Relaxed surfaces of Ba2ZrTe2Se2 (Pbam)

Miller indices refer to the conventional cell with roughly a = 8.3 Å, b = 13.2 Å, c = 4.4 Å. A slab's termination, or an adsorbate's site, needn't be the most stable one. Unless it was free, the lattice is the bulk crystal's, which may come from another functional.

A (201) slab (16 Ba, 16 Se, 16 Te and 8 Zr atoms), relaxed in r2SCAN+rVV10 with the first 28 atoms held:
56
Lattice="12.0772 0 0 0 13.1532 0 0 0 26.608" pbc="T T F"
Ba 0.239 2.491 10.914
Ba 6.277 4.086 10.914
Se 3.464 2.499 11.133
Se 9.503 4.078 11.133
Te 6.99 0.703 11.67
Te 0.951 5.874 11.67
Zr 4.091 0 11.797
Zr 10.129 6.577 11.797
Te 7.23 7.279 11.924
Te 1.191 12.45 11.924
Se 10.756 9.076 12.461
Se 4.717 10.654 12.461
Ba 1.904 9.067 12.68
Ba 7.943 10.663 12.68
Ba 9.121 2.491 13.928
Ba 3.083 4.086 13.928
Se 0.269 2.499 14.147
Se 6.308 4.078 14.147
Te 3.795 0.703 14.684
Te 9.834 5.874 14.684
Zr 0.896 0 14.811
Zr 6.935 6.577 14.811
Te 4.035 7.279 14.938
Te 10.074 12.45 14.938
Se 7.561 9.076 15.475
Se 1.523 10.654 15.475
Ba 10.787 9.067 15.694
Ba 4.748 10.663 15.694
Ba 3.609 2.632 7.946
Ba 9.648 3.945 7.946
Se 6.791 2.451 7.953
Se 0.753 4.126 7.953
Te 10.187 0.641 8.756
Te 4.148 5.935 8.756
Te 10.459 7.174 8.927
Te 4.42 12.556 8.927
Zr 7.382 0.101 9.024
Zr 1.343 6.475 9.024
Se 1.852 9.016 9.264
Se 7.891 10.714 9.264
Ba 5.092 9.184 9.537
Ba 11.13 10.546 9.537
Ba 5.933 2.607 17.071
Ba 11.972 3.969 17.071
Se 9.173 2.439 17.344
Se 3.134 4.138 17.344
Zr 3.643 6.678 17.584
Zr 9.682 13.052 17.584
Te 0.566 0.597 17.681
Te 6.605 5.979 17.681
Te 0.838 7.218 17.852
Te 6.877 12.512 17.852
Se 4.234 9.027 18.655
Ba 7.416 9.208 18.662
Ba 1.378 10.521 18.662
Se 10.272 10.702 18.655

A (101) slab (12 Ba, 12 Se, 12 Te and 6 Zr atoms), relaxed in r2SCAN+rVV10 with the first 16 atoms held:
42
Lattice="9.3801 0 0 0 13.1532 0 0 0 27.4683" pbc="T T F"
Se 9.15 4.078 11.781
Ba 4.508 9.067 11.806
Zr 0.577 6.577 12.208
Ba 6.025 4.086 12.61
Se 1.384 9.076 12.636
Te 6.943 0.703 13.097
Te 7.252 7.279 13.261
Se 3.432 2.499 13.721
Ba 8.17 10.663 13.747
Zr 4.239 0 14.149
Ba 0.307 2.491 14.551
Se 5.045 10.654 14.576
Te 1.225 5.874 15.037
Te 1.534 12.45 15.201
Se 7.094 4.078 15.662
Ba 2.452 9.067 15.687
Se 2.008 4.387 7.702
Se 3.355 8.781 8.516
Ba 8.285 3.882 8.667
Zr 2.241 6.58 8.891
Te 9.087 0.624 9.33
Te 8.991 7.258 9.488
Se 5.609 2.411 9.693
Ba 0.858 10.541 9.728
Zr 6.538 0.074 10.454
Ba 2.495 2.492 10.454
Se 7.07 10.702 10.576
Te 3.297 5.829 11.364
Te 3.613 12.462 11.381
Zr 7.831 6.601 16.272
Ba 3.887 4.142 16.485
Se 8.687 9.15 16.548
Te 4.865 0.748 17.041
Te 5.166 7.307 17.046
Ba 6.018 10.704 17.614
Se 1.478 2.421 17.766
Zr 2.016 13.041 17.831
Ba 7.837 2.651 18.447
Se 2.992 10.734 18.658
Te 8.818 5.949 18.863
Te 8.838 12.481 19.079
Ba 0.405 9.186 19.441

A (001) slab (12 Ba, 12 Se, 12 Te and 6 Zr atoms), relaxed in r2SCAN+rVV10 with the first 20 atoms held:
42
Lattice="8.2882 0 0 0 13.1532 0 0 0 28.9765" pbc="T T F"
Zr 0 0 12.292
Se 7.375 2.499 12.292
Se 3.231 4.078 12.292
Zr 4.144 6.577 12.292
Se 5.057 9.076 12.292
Se 0.913 10.654 12.292
Te 1.897 0.703 14.488
Ba 5.003 2.491 14.488
Ba 0.858 4.086 14.488
Te 6.041 5.874 14.488
Te 2.247 7.279 14.488
Ba 7.43 9.067 14.488
Ba 3.286 10.663 14.488
Te 6.391 12.45 14.488
Zr 0 0 16.684
Se 7.375 2.499 16.684
Se 3.231 4.078 16.684
Zr 4.144 6.577 16.684
Se 5.057 9.076 16.684
Se 0.913 10.654 16.684
Se 3.399 4.353 7.698
Se 4.889 8.8 7.698
Zr 4.144 6.577 8.572
Ba 4.944 2.45 10.032
Ba 1.013 3.931 9.99
Ba 7.276 9.222 9.99
Ba 3.344 10.703 10.032
Te 1.994 0.688 10.265
Te 6.228 5.838 10.276
Te 2.06 7.315 10.276
Te 6.295 12.465 10.265
Te 2.084 0.738 18.7
Te 6.138 5.889 18.712
Te 2.151 7.265 18.712
Te 6.204 12.415 18.7
Ba 0.8 4.126 18.945
Ba 7.488 9.027 18.945
Ba 5.157 2.645 18.987
Ba 3.132 10.508 18.987
Zr 0 0 20.404
Se 7.543 2.224 21.279
Se 0.745 10.929 21.279

A (111) slab (12 Ba, 12 Se, 12 Te and 6 Zr atoms), relaxed in r2SCAN+rVV10 with the first 14 atoms held:
42
Lattice="9.3801 0 0 2.0566 13.7138 0 0 0 25.6606" pbc="T T F"
Te 3.281 3.735 11.622
Se 9.15 1.835 11.713
Ba 10.227 8.693 11.74
Te 9 11.94 12.02
Ba 6.025 1.609 12.511
Se 7.102 8.45 12.533
Zr 9.957 4.111 12.83
Zr 6.295 10.968 12.83
Ba 4.508 6.614 13.15
Se 5.488 13.486 13.127
Te 3.591 9.996 13.641
Se 1.384 6.387 13.948
Ba 2.364 13.243 13.921
Te 7.252 4.488 14.038
Se 1.718 3.256 7.862
Te 5.322 4.944 8.046
Ba 2.769 10.04 8.057
Te 10.994 13.122 8.309
Se 9.101 9.686 8.603
Ba 8.04 2.836 8.722
Zr 2.802 5.063 9.233
Se 5.504 0.835 9.312
Zr 8.522 12.165 9.324
Ba 6.631 7.762 9.425
Te 5.639 11.123 9.905
Ba 2.376 0.771 9.956
Se 3.343 7.629 10.013
Te 9.302 5.62 10.393
Te 1.232 2.603 15.268
Se 7.191 0.593 15.647
Ba 8.158 7.451 15.704
Te 6.951 10.813 15.756
Ba 3.903 0.461 16.236
Se 5.03 7.387 16.349
Zr 4.068 9.771 16.337
Zr 7.731 3.16 16.428
Ba 2.494 5.387 16.939
Se 3.49 12.251 17.058
Te 1.596 8.814 17.351
Te 5.211 3.279 17.615
Ba 9.821 11.896 17.604
Se 8.815 4.967 17.798
